Relaxed structures from a DFT study of these cases:
- aniline adsorbed on Si0.5Ge0.5(100), with OH on each dimer's Si and H on its Ge, on alternate sides of the row
- the reaction aniline → NHPh* + H* (by N-H scission, opening one of the surface's Si-Ge bonds) on Si0.5Ge0.5(100), with OH on each dimer's Si and H on its Ge, on alternate sides of the row
- the reaction OH* + aniline → NHPh* + H2O on Si0.5Ge0.5(100), with OH on each dimer's Si and H on its Ge, on alternate sides of the row
- the reaction Ge-H* + aniline → Ge-NHPh* + H2 on Si0.5Ge0.5(100), with OH on each dimer's Si and H on its Ge, on alternate sides of the row

They can include metastable forms and reference structures, such as a clean host or a free molecule. Learned potentials proposed many of the starting structures, and made any amorphous part.

A slab (C6Ge28H31NO4Si28), relaxed in r2SCAN+rVV10 with the first 32 atoms held:
98
Lattice="11.0667 0 0 0 11.0667 0 0 0 32.5" pbc="T T F"
H 3.598 0.842 6.015
H 9.121 0.841 6.006
H 4.704 1.916 6.021
H 10.257 1.954 6.036
H 0.807 3.582 6.037
H 6.372 3.599 6.017
H 1.93 4.685 6.029
H 7.483 4.721 6.046
H 9.133 6.326 6.044
H 3.584 6.371 6
H 4.724 7.488 6.036
H 10.237 7.505 6.044
H 0.831 9.102 6.049
H 6.342 9.119 6.042
H 1.928 10.234 6.017
H 7.467 10.225 6.018
Ge 2.767 0 6.959
Ge 8.3 0 6.959
Si 0 2.767 6.959
Ge 5.533 2.767 6.959
Ge 2.767 5.533 6.959
Si 8.3 5.533 6.959
Si 0 8.3 6.959
Si 5.533 8.3 6.959
Si 1.383 1.383 8.343
Ge 6.917 1.383 8.343
Si 4.15 4.15 8.343
Ge 9.683 4.15 8.343
Si 1.383 6.917 8.343
Si 6.917 6.917 8.343
Ge 4.15 9.683 8.343
Ge 9.683 9.683 8.343
Si 2.723 2.81 9.677
Si 0.05 5.519 9.704
Ge 5.534 5.531 9.72
Ge 2.751 8.274 9.741
Si 8.257 8.305 9.69
Si 5.546 11.055 9.714
Ge 0.004 0.039 9.762
Ge 8.335 2.733 9.782
Ge 4.119 1.394 10.992
Ge 9.669 6.909 10.992
Si 1.37 4.138 11.136
Si 6.934 4.152 11.052
Si 1.401 9.695 11.066
Si 9.724 1.397 11.221
Ge 4.153 6.909 11.218
Ge 6.899 9.671 11.162
Si 8.292 5.521 12.338
Ge 5.529 2.792 12.383
Ge 11.056 8.326 12.391
Si 2.784 11.048 12.359
Ge 8.336 0.003 12.619
Si 0.043 2.769 12.568
Ge 2.723 5.495 12.637
Si 5.521 8.305 12.618
Si 1.468 1.294 13.8
Si 6.97 6.822 13.777
Ge 6.836 1.438 13.923
Ge 9.647 4.23 13.854
Si 9.753 9.627 13.918
Si 4.089 9.765 13.851
Ge 4.216 4.082 13.992
Ge 1.284 6.984 13.971
Si 5.045 0.424 15.139
Ge 7.778 3.328 15.149
Si 6.068 5.103 15.129
Ge 8.751 7.774 15.054
Ge 2.25 8.902 15.141
Si 0.482 10.63 15.064
Ge 3.277 2.139 15.158
Si 10.489 6.059 15.153
H 8.247 8.071 16.471
O 0.018 0.111 16.584
H 2.815 2.466 16.593
H 8.188 2.979 16.595
H 2.641 8.58 16.594
O 5.674 5.605 16.661
O 10.768 5.631 16.731
O 5.483 11.042 16.663
H 6.445 10.972 16.847
H 0.604 0.784 16.947
H 6.25 6.271 17.052
H 10.315 6.174 17.386
H 8.977 0.222 17.511
N 8.09 10.918 17.834
H 10.377 9.63 18.335
H 7.633 0.528 18.434
C 8.235 9.649 18.445
C 9.493 9.069 18.615
H 6.115 9.366 18.652
C 7.094 8.924 18.803
C 9.605 7.776 19.112
H 10.592 7.351 19.263
C 7.215 7.631 19.294
C 8.47 7.043 19.442
H 6.322 7.077 19.56
H 8.559 6.035 19.828

A slab (C6Ge28H31NO4Si28), relaxed in r2SCAN+rVV10 with the first 32 atoms held:
98
Lattice="11.0667 0 0 0 11.0667 0 0 0 32.5" pbc="T T F"
H 3.598 0.842 6.015
H 9.121 0.841 6.006
H 4.704 1.916 6.021
H 10.257 1.954 6.036
H 0.807 3.582 6.037
H 6.372 3.599 6.017
H 1.93 4.685 6.029
H 7.483 4.721 6.046
H 9.133 6.326 6.044
H 3.584 6.371 6
H 4.724 7.488 6.036
H 10.237 7.505 6.044
H 0.831 9.102 6.049
H 6.342 9.119 6.042
H 1.928 10.234 6.017
H 7.467 10.225 6.018
Ge 2.767 0 6.959
Ge 8.3 0 6.959
Si 0 2.767 6.959
Ge 5.533 2.767 6.959
Ge 2.767 5.533 6.959
Si 8.3 5.533 6.959
Si 0 8.3 6.959
Si 5.533 8.3 6.959
Si 1.383 1.383 8.343
Ge 6.917 1.383 8.343
Si 4.15 4.15 8.343
Ge 9.683 4.15 8.343
Si 1.383 6.917 8.343
Si 6.917 6.917 8.343
Ge 4.15 9.683 8.343
Ge 9.683 9.683 8.343
Si 2.723 2.807 9.678
Si 0.05 5.512 9.701
Ge 5.538 5.528 9.723
Ge 2.758 8.277 9.737
Si 8.257 8.305 9.689
Si 5.541 11.055 9.716
Ge 0 0.043 9.763
Ge 8.334 2.739 9.783
Ge 4.113 1.391 11.003
Ge 9.665 6.897 10.984
Si 1.363 4.127 11.137
Si 6.938 4.153 11.064
Si 1.407 9.699 11.055
Si 9.716 1.402 11.224
Ge 4.159 6.915 11.214
Ge 6.901 9.677 11.16
Ge 5.537 2.779 12.389
Si 8.289 5.531 12.357
Ge 0.004 8.311 12.354
Si 2.762 11.057 12.375
Ge 8.332 0.006 12.623
Si 0.029 2.766 12.583
Ge 2.731 5.488 12.611
Si 5.534 8.31 12.619
Si 1.441 1.294 13.84
Si 6.98 6.843 13.807
Si 4.082 9.757 13.843
Ge 9.639 4.235 13.875
Ge 1.295 6.969 13.937
Si 9.783 9.619 13.864
Ge 6.833 1.433 13.961
Ge 4.23 4.103 13.965
Ge 8.797 7.795 15.042
Si 4.971 0.454 15.112
Ge 3.249 2.197 15.136
Si 6.061 5.126 15.145
Si 10.513 6.07 15.15
Ge 2.253 8.874 15.12
Si 0.483 10.593 15.081
Ge 7.762 3.344 15.173
H 8.418 8.159 16.479
O 0.062 0.004 16.616
H 2.85 2.51 16.589
H 8.17 3.001 16.619
H 2.654 8.536 16.571
O 5.711 5.613 16.678
O 10.847 5.715 16.735
O 5.28 11.01 16.686
H 5.754 6.574 16.875
H 10.562 10.453 17.091
H 5.29 0.657 17.331
H 10.281 6.142 17.386
H 5.41 9.072 17.574
N 5.748 8.175 17.91
H 7.285 10.34 18.138
H 5.047 7.714 18.475
C 7.012 8.247 18.524
C 7.736 9.442 18.542
H 7.054 6.153 19.001
C 7.604 7.087 19.032
C 9.034 9.469 19.037
H 9.571 10.412 19.07
C 8.905 7.122 19.516
C 9.635 8.309 19.514
H 9.351 6.213 19.903
H 10.647 8.332 19.896

A slab (C6Ge28H31NO4Si28), relaxed in r2SCAN+rVV10 with the first 32 atoms held:
98
Lattice="11.0667 0 0 0 11.0667 0 0 0 32.5" pbc="T T F"
H 3.598 0.842 6.015
H 9.121 0.841 6.006
H 4.704 1.916 6.021
H 10.257 1.954 6.036
H 0.807 3.582 6.037
H 6.372 3.599 6.017
H 1.93 4.685 6.029
H 7.483 4.721 6.046
H 9.133 6.326 6.044
H 3.584 6.371 6
H 4.724 7.488 6.036
H 10.237 7.505 6.044
H 0.831 9.102 6.049
H 6.342 9.119 6.042
H 1.928 10.234 6.017
H 7.467 10.225 6.018
Ge 2.767 0 6.959
Ge 8.3 0 6.959
Si 0 2.767 6.959
Ge 5.533 2.767 6.959
Ge 2.767 5.533 6.959
Si 8.3 5.533 6.959
Si 0 8.3 6.959
Si 5.533 8.3 6.959
Si 1.383 1.383 8.343
Ge 6.917 1.383 8.343
Si 4.15 4.15 8.343
Ge 9.683 4.15 8.343
Si 1.383 6.917 8.343
Si 6.917 6.917 8.343
Ge 4.15 9.683 8.343
Ge 9.683 9.683 8.343
Si 2.722 2.809 9.677
Si 0.047 5.518 9.703
Ge 5.537 5.528 9.723
Ge 2.756 8.275 9.737
Si 8.258 8.305 9.691
Si 5.546 11.053 9.714
Ge 0.001 0.042 9.762
Ge 8.333 2.737 9.782
Ge 4.119 1.391 10.992
Ge 9.665 6.904 10.994
Si 1.362 4.134 11.133
Si 6.937 4.152 11.061
Si 1.403 9.694 11.055
Si 9.715 1.399 11.223
Ge 4.158 6.914 11.214
Ge 6.904 9.676 11.164
Ge 5.534 2.779 12.385
Si 8.287 5.528 12.356
Ge 11.066 8.323 12.375
Si 2.775 11.051 12.358
Ge 8.336 0.005 12.631
Si 0.028 2.77 12.571
Ge 2.724 5.494 12.615
Si 5.534 8.306 12.619
Si 1.447 1.289 13.8
Si 6.976 6.837 13.806
Si 4.081 9.753 13.84
Ge 9.639 4.232 13.873
Si 9.773 9.623 13.9
Ge 6.833 1.437 13.956
Ge 4.225 4.102 13.961
Ge 1.288 6.973 13.952
Si 4.979 0.442 15.107
Ge 3.25 2.182 15.118
Si 6.05 5.123 15.147
Ge 8.785 7.785 15.053
Ge 2.25 8.885 15.128
Si 0.487 10.613 15.077
Ge 7.758 3.346 15.173
Si 10.503 6.064 15.158
H 8.377 8.126 16.483
O 0.034 0.028 16.606
H 2.822 2.483 16.572
H 8.166 2.998 16.618
H 2.659 8.557 16.578
O 5.672 5.589 16.676
O 10.813 5.673 16.739
O 5.302 10.983 16.671
H 5.704 6.545 16.907
H 0.552 0.748 16.976
H 5.497 0.625 17.292
H 10.326 6.179 17.399
H 5.413 9.01 17.619
N 5.703 8.098 17.96
H 7.389 10.154 18.083
H 4.983 7.687 18.54
C 7.786 9.242 18.514
C 6.981 8.101 18.555
H 9.721 10.076 18.871
C 9.102 9.192 18.952
H 6.894 6.022 19.09
C 7.505 6.917 19.078
C 8.82 6.876 19.522
C 9.631 8.007 19.45
H 10.66 7.967 19.788
H 9.216 5.949 19.92

A slab (C6Ge28H31NO4Si28), relaxed in r2SCAN+rVV10 with the first 32 atoms held:
98
Lattice="11.0667 0 0 0 11.0667 0 0 0 32.5" pbc="T T F"
H 3.598 0.842 6.015
H 9.121 0.841 6.006
H 4.704 1.916 6.021
H 10.257 1.954 6.036
H 0.807 3.582 6.037
H 6.372 3.599 6.017
H 1.93 4.685 6.029
H 7.483 4.721 6.046
H 9.133 6.326 6.044
H 3.584 6.371 6
H 4.724 7.488 6.036
H 10.237 7.505 6.044
H 0.831 9.102 6.049
H 6.342 9.119 6.042
H 1.928 10.234 6.017
H 7.467 10.225 6.018
Ge 2.767 0 6.959
Ge 8.3 0 6.959
Si 0 2.767 6.959
Ge 5.533 2.767 6.959
Ge 2.767 5.533 6.959
Si 8.3 5.533 6.959
Si 0 8.3 6.959
Si 5.533 8.3 6.959
Si 1.383 1.383 8.343
Ge 6.917 1.383 8.343
Si 4.15 4.15 8.343
Ge 9.683 4.15 8.343
Si 1.383 6.917 8.343
Si 6.917 6.917 8.343
Ge 4.15 9.683 8.343
Ge 9.683 9.683 8.343
Si 2.723 2.809 9.675
Si 0.047 5.52 9.702
Ge 5.542 5.526 9.722
Ge 2.756 8.271 9.737
Si 8.256 8.307 9.69
Si 5.549 11.054 9.715
Ge 11.064 0.043 9.76
Ge 8.329 2.736 9.786
Ge 4.123 1.394 10.99
Ge 9.666 6.91 10.992
Si 1.396 9.692 11.046
Si 1.36 4.132 11.127
Si 6.938 4.156 11.071
Si 9.705 1.39 11.226
Ge 4.173 6.918 11.213
Ge 6.91 9.679 11.17
Si 2.78 11.036 12.335
Ge 5.537 2.778 12.395
Si 8.299 5.533 12.361
Ge 11.046 8.341 12.377
Si 0.018 2.766 12.556
Ge 2.727 5.501 12.595
Si 5.546 8.31 12.628
Ge 8.333 11.064 12.66
Si 1.436 1.271 13.75
Si 7.003 6.846 13.821
Si 4.092 9.765 13.835
Ge 9.645 4.232 13.872
Ge 1.297 6.99 13.911
Ge 6.821 1.434 13.978
Ge 4.198 4.097 13.958
Si 9.769 9.611 13.951
Si 4.955 0.461 15.131
Ge 3.208 2.168 15.075
Si 6.04 5.116 15.105
Ge 8.819 7.746 15.137
Ge 2.265 8.883 15.11
Si 0.508 10.619 15.084
Ge 7.761 3.348 15.176
Si 10.581 6.025 15.162
H 2.696 2.431 16.496
O 0.105 0.055 16.614
H 8.156 3.028 16.63
O 5.582 5.671 16.623
H 8.362 8.103 16.566
H 2.667 8.53 16.557
O 5.247 0.009 16.702
O 11.011 5.607 16.695
H 0.905 5.486 16.866
H 0.699 0.698 17.017
H 6.149 6.369 16.969
H 4.834 0.57 17.368
H 3.447 5.764 17.514
N 2.561 5.385 17.832
H 4.853 4.093 18.298
C 2.712 4.111 18.431
H 2.102 6.052 18.44
C 3.972 3.53 18.583
H 0.595 3.831 18.662
C 1.575 3.386 18.799
C 4.088 2.235 19.075
H 5.077 1.809 19.213
C 1.701 2.093 19.286
C 2.956 1.503 19.418
H 0.81 1.539 19.561
H 3.048 0.494 19.801

A slab (C6Ge28H31NO4Si28), relaxed in r2SCAN+rVV10 with the first 32 atoms held:
98
Lattice="11.0667 0 0 0 11.0667 0 0 0 32.5" pbc="T T F"
H 3.598 0.842 6.015
H 9.121 0.841 6.006
H 4.704 1.916 6.021
H 10.257 1.954 6.036
H 0.807 3.582 6.037
H 6.372 3.599 6.017
H 1.93 4.685 6.029
H 7.483 4.721 6.046
H 9.133 6.326 6.044
H 3.584 6.371 6
H 4.724 7.488 6.036
H 10.237 7.505 6.044
H 0.831 9.102 6.049
H 6.342 9.119 6.042
H 1.928 10.234 6.017
H 7.467 10.225 6.018
Ge 2.767 0 6.959
Ge 8.3 0 6.959
Si 0 2.767 6.959
Ge 5.533 2.767 6.959
Ge 2.767 5.533 6.959
Si 8.3 5.533 6.959
Si 0 8.3 6.959
Si 5.533 8.3 6.959
Si 1.383 1.383 8.343
Ge 6.917 1.383 8.343
Si 4.15 4.15 8.343
Ge 9.683 4.15 8.343
Si 1.383 6.917 8.343
Si 6.917 6.917 8.343
Ge 4.15 9.683 8.343
Ge 9.683 9.683 8.343
Si 2.723 2.809 9.678
Si 0.05 5.518 9.703
Ge 5.535 5.531 9.722
Ge 2.753 8.275 9.739
Si 8.257 8.305 9.69
Si 5.545 11.054 9.715
Ge 0.004 0.039 9.763
Ge 8.334 2.733 9.78
Ge 4.118 1.392 10.997
Ge 9.668 6.906 10.991
Si 1.368 4.136 11.135
Si 6.935 4.15 11.053
Si 1.402 9.694 11.064
Si 9.717 1.395 11.221
Ge 4.156 6.916 11.216
Ge 6.901 9.673 11.163
Si 8.291 5.52 12.341
Ge 5.533 2.787 12.385
Ge 11.06 8.323 12.384
Si 2.781 11.047 12.367
Ge 8.334 0 12.626
Si 0.033 2.768 12.565
Ge 2.723 5.501 12.625
Si 5.529 8.306 12.623
Si 1.447 1.288 13.8
Si 6.977 6.823 13.784
Ge 6.835 1.437 13.942
Ge 9.647 4.23 13.857
Si 9.758 9.617 13.912
Si 4.087 9.757 13.862
Ge 4.223 4.103 13.974
Ge 1.284 6.979 13.963
Si 4.994 0.458 15.12
Ge 3.248 2.179 15.125
Si 6.07 5.106 15.135
Ge 8.767 7.766 15.053
Ge 2.249 8.89 15.143
Si 0.481 10.612 15.072
Ge 7.78 3.332 15.158
Si 10.499 6.054 15.159
H 8.28 8.058 16.471
O 0.004 0.049 16.597
H 2.824 2.478 16.58
H 8.186 2.982 16.603
H 2.64 8.567 16.595
O 5.648 5.588 16.66
O 10.801 5.629 16.727
O 5.371 11.065 16.687
H 0.548 0.737 16.991
H 6.271 6.16 17.127
H 5.203 0.666 17.359
H 10.326 6.127 17.406
H 7.422 10.792 17.407
H 9.113 10.927 17.491
N 8.265 10.585 17.924
H 6.209 9.004 18.444
C 8.338 9.318 18.457
H 10.482 9.314 18.616
C 7.172 8.568 18.689
C 9.575 8.744 18.785
C 7.252 7.275 19.185
C 9.641 7.448 19.279
H 6.337 6.719 19.365
C 8.486 6.692 19.468
H 10.61 7.03 19.534
H 8.542 5.685 19.861

A slab (C6Ge28H31NO4Si28), relaxed in r2SCAN+rVV10 with the first 32 atoms held:
98
Lattice="11.0667 0 0 0 11.0667 0 0 0 32.5" pbc="T T F"
H 3.598 0.842 6.015
H 9.121 0.841 6.006
H 4.704 1.916 6.021
H 10.257 1.954 6.036
H 0.807 3.582 6.037
H 6.372 3.599 6.017
H 1.93 4.685 6.029
H 7.483 4.721 6.046
H 9.133 6.326 6.044
H 3.584 6.371 6
H 4.724 7.488 6.036
H 10.237 7.505 6.044
H 0.831 9.102 6.049
H 6.342 9.119 6.042
H 1.928 10.234 6.017
H 7.467 10.225 6.018
Ge 2.767 0 6.959
Ge 8.3 0 6.959
Si 0 2.767 6.959
Ge 5.533 2.767 6.959
Ge 2.767 5.533 6.959
Si 8.3 5.533 6.959
Si 0 8.3 6.959
Si 5.533 8.3 6.959
Si 1.383 1.383 8.343
Ge 6.917 1.383 8.343
Si 4.15 4.15 8.343
Ge 9.683 4.15 8.343
Si 1.383 6.917 8.343
Si 6.917 6.917 8.343
Ge 4.15 9.683 8.343
Ge 9.683 9.683 8.343
Si 2.723 2.808 9.677
Si 0.049 5.516 9.702
Ge 5.535 5.531 9.722
Ge 2.754 8.276 9.739
Si 8.258 8.304 9.689
Si 5.545 11.053 9.715
Ge 0.004 0.04 9.764
Ge 8.334 2.735 9.782
Ge 4.115 1.389 10.995
Ge 9.669 6.905 10.99
Si 1.366 4.133 11.134
Si 6.938 4.155 11.057
Si 1.404 9.694 11.065
Si 9.719 1.398 11.222
Ge 4.157 6.915 11.216
Ge 6.902 9.672 11.162
Si 8.292 5.527 12.349
Ge 5.53 2.786 12.378
Ge 11.061 8.321 12.381
Si 2.778 11.049 12.371
Si 0.036 2.767 12.572
Ge 2.719 5.499 12.621
Si 5.533 8.305 12.623
Ge 8.339 11.064 12.622
Si 1.447 1.286 13.813
Si 6.979 6.83 13.798
Ge 6.834 1.434 13.928
Ge 9.65 4.236 13.863
Si 9.765 9.616 13.906
Si 4.087 9.752 13.857
Ge 4.211 4.093 13.965
Ge 1.281 6.974 13.962
Si 5.002 0.447 15.109
Ge 3.254 2.171 15.133
Ge 7.774 3.33 15.145
Si 6.06 5.093 15.113
Ge 8.767 7.783 15.07
Ge 2.249 8.885 15.137
Si 0.478 10.607 15.084
Si 10.495 6.062 15.171
H 8.31 8.134 16.488
H 2.831 2.485 16.583
H 8.16 2.991 16.6
H 2.648 8.556 16.589
O 0 11.065 16.611
O 5.65 5.561 16.651
O 10.801 5.641 16.739
O 5.392 11.025 16.665
H 0.558 0.65 17.046
H 5.797 0.648 17.202
H 6.377 5.939 17.167
H 10.347 6.162 17.417
H 5.462 9.291 17.851
H 4.969 7.707 18.163
N 5.589 8.46 18.416
H 7.672 10.093 18.43
C 6.882 8.111 18.72
C 7.909 9.071 18.703
H 9.989 9.475 18.938
C 9.216 8.717 18.989
C 7.216 6.794 19.081
H 6.428 6.054 19.186
C 9.549 7.399 19.301
C 8.533 6.447 19.356
H 10.57 7.132 19.545
H 8.763 5.424 19.632

A slab (Ge28H24O4Si28), relaxed in r2SCAN+rVV10 with the first 32 atoms held:
84
Lattice="11.0667 0 0 0 11.0667 0 0 0 32.5" pbc="T T F"
H 3.598 0.842 6.015
H 9.121 0.841 6.006
H 4.704 1.916 6.021
H 10.257 1.954 6.036
H 0.807 3.582 6.037
H 6.372 3.599 6.017
H 1.93 4.685 6.029
H 7.483 4.721 6.046
H 9.133 6.326 6.044
H 3.584 6.371 6
H 4.724 7.488 6.036
H 10.237 7.505 6.044
H 0.831 9.102 6.049
H 6.342 9.119 6.042
H 1.928 10.234 6.017
H 7.467 10.225 6.018
Ge 2.767 0 6.959
Ge 8.3 0 6.959
Si 0 2.767 6.959
Ge 5.533 2.767 6.959
Ge 2.767 5.533 6.959
Si 8.3 5.533 6.959
Si 0 8.3 6.959
Si 5.533 8.3 6.959
Si 1.383 1.383 8.343
Ge 6.917 1.383 8.343
Si 4.15 4.15 8.343
Ge 9.683 4.15 8.343
Si 1.383 6.917 8.343
Si 6.917 6.917 8.343
Ge 4.15 9.683 8.343
Ge 9.683 9.683 8.343
Si 2.722 2.809 9.675
Si 0.047 5.517 9.703
Ge 5.538 5.529 9.721
Ge 2.755 8.275 9.742
Si 8.256 8.305 9.689
Si 5.546 11.051 9.714
Ge 0.002 0.041 9.761
Ge 8.334 2.738 9.787
Ge 4.115 1.388 10.989
Ge 9.662 6.903 10.99
Si 1.365 4.133 11.131
Si 6.935 4.157 11.064
Si 1.398 9.696 11.06
Si 9.718 1.395 11.225
Ge 4.166 6.915 11.217
Ge 6.904 9.672 11.165
Ge 5.531 2.778 12.376
Si 8.284 5.537 12.362
Ge 11.05 8.326 12.374
Si 2.771 11.052 12.361
Si 0.037 2.765 12.571
Ge 2.728 5.493 12.611
Si 5.539 8.305 12.63
Ge 8.338 11.062 12.631
Si 1.452 1.29 13.813
Si 6.985 6.842 13.834
Si 4.083 9.759 13.838
Ge 6.831 1.432 13.935
Ge 9.636 4.224 13.856
Ge 1.291 6.981 13.931
Si 9.764 9.613 13.918
Ge 4.212 4.083 13.959
Si 5.005 0.429 15.115
Ge 3.262 2.164 15.137
Si 6.046 5.092 15.121
Si 10.531 6.027 15.137
Ge 8.8 7.771 15.113
Ge 2.254 8.886 15.121
Si 0.485 10.607 15.078
Ge 7.766 3.33 15.156
H 2.829 2.49 16.58
H 8.167 2.986 16.603
O 5.579 5.54 16.648
H 8.372 8.125 16.551
H 2.649 8.543 16.569
O 5.375 10.936 16.633
O 0.008 11.051 16.605
O 10.869 5.49 16.669
H 0.584 0.597 17.071
H 6.14 6.175 17.102
H 5.898 0.452 17.19
H 0.308 6.082 17.232

A slab (Ge28H24O4Si28), relaxed in r2SCAN+rVV10 with the first 32 atoms held:
84
Lattice="11.0667 0 0 0 11.0667 0 0 0 32.5" pbc="T T F"
H 3.598 0.842 6.015
H 9.121 0.841 6.005
H 4.704 1.916 6.021
H 10.257 1.954 6.036
H 0.807 3.582 6.037
H 6.372 3.599 6.017
H 1.93 4.685 6.029
H 7.483 4.721 6.046
H 9.133 6.326 6.044
H 3.584 6.371 6
H 4.724 7.489 6.036
H 10.237 7.505 6.044
H 0.831 9.102 6.049
H 6.342 9.119 6.042
H 1.928 10.234 6.017
H 7.467 10.225 6.018
Ge 2.767 0 6.959
Ge 8.3 0 6.959
Si 0 2.767 6.959
Ge 5.533 2.767 6.959
Ge 2.767 5.533 6.959
Si 8.3 5.533 6.959
Si 0 8.3 6.959
Si 5.533 8.3 6.959
Si 1.383 1.383 8.343
Ge 6.917 1.383 8.343
Si 4.15 4.15 8.343
Ge 9.683 4.15 8.343
Si 1.383 6.917 8.343
Si 6.917 6.917 8.343
Ge 4.15 9.683 8.343
Ge 9.683 9.683 8.343
Si 2.723 2.809 9.674
Si 0.047 5.517 9.702
Ge 5.538 5.529 9.722
Ge 2.756 8.276 9.741
Si 8.257 8.305 9.688
Si 5.547 11.05 9.714
Ge 0.001 0.043 9.761
Ge 8.334 2.739 9.786
Ge 4.116 1.388 10.988
Ge 9.662 6.904 10.99
Si 1.364 4.132 11.129
Si 6.936 4.158 11.065
Si 1.399 9.697 11.058
Si 9.717 1.396 11.225
Ge 4.165 6.915 11.217
Ge 6.905 9.67 11.165
Ge 5.537 2.771 12.377
Si 8.283 5.54 12.364
Ge 11.053 8.325 12.371
Si 2.772 11.053 12.359
Si 0.035 2.768 12.57
Ge 2.727 5.492 12.608
Si 5.538 8.306 12.631
Ge 8.337 11.063 12.631
Si 1.45 1.29 13.811
Si 6.987 6.847 13.841
Si 4.088 9.766 13.838
Ge 6.832 1.427 13.946
Ge 4.223 4.088 13.95
Ge 9.635 4.227 13.857
Ge 1.291 6.98 13.931
Si 9.768 9.613 13.912
Si 4.987 0.454 15.129
Ge 3.253 2.179 15.132
Si 6.063 5.097 15.123
Si 10.53 6.032 15.14
Ge 8.8 7.781 15.117
Ge 2.259 8.886 15.114
Si 0.488 10.605 15.076
Ge 7.772 3.322 15.162
H 8.375 8.151 16.55
H 2.823 2.508 16.576
H 8.183 2.981 16.604
O 5.707 5.675 16.638
H 2.656 8.542 16.563
O 0.007 11.043 16.604
O 5.282 0.084 16.719
O 10.874 5.488 16.668
H 5.899 10.435 16.895
H 0.59 0.571 17.083
H 5.333 5.05 17.265
H 0.122 6.14 17.3

A slab (C6Ge28H31NO4Si28), relaxed in r2SCAN+rVV10 with the first 32 atoms held:
98
Lattice="11.0667 0 0 0 11.0667 0 0 0 32.5" pbc="T T F"
H 3.598 0.842 6.015
H 9.121 0.841 6.005
H 4.704 1.916 6.021
H 10.257 1.954 6.036
H 0.807 3.582 6.037
H 6.372 3.599 6.016
H 1.93 4.685 6.029
H 7.483 4.721 6.046
H 9.133 6.326 6.044
H 3.584 6.371 6
H 4.724 7.488 6.036
H 10.237 7.505 6.044
H 0.831 9.102 6.049
H 6.342 9.119 6.042
H 1.928 10.234 6.016
H 7.467 10.225 6.018
Ge 2.767 0 6.959
Ge 8.3 0 6.959
Si 0 2.767 6.959
Ge 5.533 2.767 6.959
Ge 2.767 5.533 6.959
Si 8.3 5.533 6.959
Si 0 8.3 6.959
Si 5.533 8.3 6.959
Si 1.383 1.383 8.343
Ge 6.917 1.383 8.343
Si 4.15 4.15 8.343
Ge 9.683 4.15 8.343
Si 1.383 6.917 8.343
Si 6.917 6.917 8.343
Ge 4.15 9.683 8.343
Ge 9.683 9.683 8.343
Si 2.722 2.812 9.672
Si 0.053 5.511 9.707
Ge 5.547 5.525 9.723
Ge 2.733 8.284 9.742
Si 8.259 8.305 9.687
Si 5.547 11.05 9.716
Ge 0.008 0.023 9.758
Ge 8.326 2.762 9.784
Ge 4.113 1.393 10.983
Ge 9.669 6.904 10.989
Si 1.372 4.127 11.14
Si 6.957 4.187 11.103
Si 1.371 9.673 11.103
Si 9.725 1.404 11.173
Ge 4.142 6.904 11.179
Ge 6.911 9.669 11.162
Ge 5.539 2.781 12.372
Si 8.329 5.575 12.418
Ge 11.017 8.281 12.445
Si 2.764 11.056 12.356
Si 0.039 2.728 12.545
Ge 8.365 0.032 12.581
Ge 2.733 5.501 12.613
Si 5.508 8.281 12.575
Si 1.458 1.285 13.833
Ge 9.664 4.174 13.845
Si 6.946 6.866 13.832
Si 4.103 9.764 13.791
Ge 6.833 1.411 13.914
Si 9.768 9.681 13.913
Ge 4.22 4.082 13.955
Ge 1.3 6.96 13.983
Si 4.997 0.438 15.101
Ge 3.281 2.161 15.133
Ge 7.768 3.3 15.132
Si 6.065 5.088 15.118
Ge 8.099 8.506 15.142
Ge 2.307 8.886 15.098
Si 0.529 10.596 15.117
Si 0.02 5.418 15.292
H 7.005 9.584 15.332
O 1.254 4.509 15.919
H 1.009 3.81 16.536
H 9.085 5.656 16.542
H 2.796 8.601 16.528
H 2.914 2.437 16.601
H 8.172 2.979 16.586
N 10.055 5.941 16.588
H 8.474 8.111 16.564
O 0.194 0.035 16.66
O 5.279 0.083 16.696
O 5.765 5.642 16.658
H 5.929 10.457 16.857
H 5.244 5.065 17.224
H 1.35 7.012 17.2
H 0.061 10.408 17.317
C 10.336 6.756 17.68
C 0.545 7.297 17.866
H 8.339 6.654 18.474
C 9.328 7.084 18.596
C 0.788 8.187 18.903
H 1.784 8.601 19.019
C 9.583 7.965 19.636
C 10.842 8.538 19.79
H 8.787 8.21 20.329
H 11.035 9.231 20.599
